Relaxed crystal structures

LiCrSe2 (I41/amd), relaxed in r2SCAN:
{"group": "I4_1/amd", "origin": 1, "cell": {"a": 5.18, "c": 11.07}, "sites": [["Cr", "4a", 0, 0, 0], ["Li", "4b", 0, 0, 0.5], ["Se", "8e", 0, 0, 0.227]]}

AgCrSe2 (R-3m), relaxed in r2SCAN:
{"group": "R-3m", "cell": {"a": 3.719, "c": 19.923}, "sites": [["Ag", "3a", 0, 0, 0], ["Cr", "3b", 0, 0, 0.5], ["Se", "6c", 0, 0, 0.2372]]}

CsCrTe2 (R-3m), relaxed in r2SCAN:
{"group": "R-3m", "cell": {"a": 4.207, "c": 25.797}, "sites": [["Cs", "3a", 0, 0, 0], ["Cr", "3b", 0, 0, 0.5], ["Te", "6c", 0, 0, 0.2217]]}
